Relaxed surfaces of Cs4NiPtAs4 (C2/m)

Miller indices refer to the conventional cell with roughly a = 14.9 Å, b = 7.2 Å, c = 6.3 Å, beta = 90.9°. A slab's termination, or an adsorbate's site, needn't be the most stable one. Unless it was free, the lattice is the bulk crystal's, which may come from another functional.

A (100) slab with CO added as an adsorbate (As8CCs8Ni2OPt2), relaxed in r2SCAN with the first 10 atoms held:
22
Lattice="6.2734 0 0 0 7.1156 0 0 0 30.0695" pbc="T T F"
Cs 4.614 0 7.019
As 1.439 1.204 8.634
As 1.439 5.911 8.634
Cs 4.653 3.558 8.788
Pt 3.147 0 10.04
Ni 6.268 0 10.047
Cs 1.629 3.558 11.393
As 4.836 1.206 11.467
As 4.836 5.909 11.467
Cs 1.66 0 13.155
Cs 4.763 3.558 14.413
As 1.582 2.353 16.101
As 1.583 4.767 16.1
Cs 4.801 0 16.187
Ni 0.159 3.561 17.527
Pt 3.266 3.56 17.528
Cs 1.8 -0.001 18.822
As 4.973 2.355 18.92
As 4.972 4.764 18.925
Cs 1.823 3.553 20.614
C 4.1 0.041 21.407
O 4.976 0.037 22.132
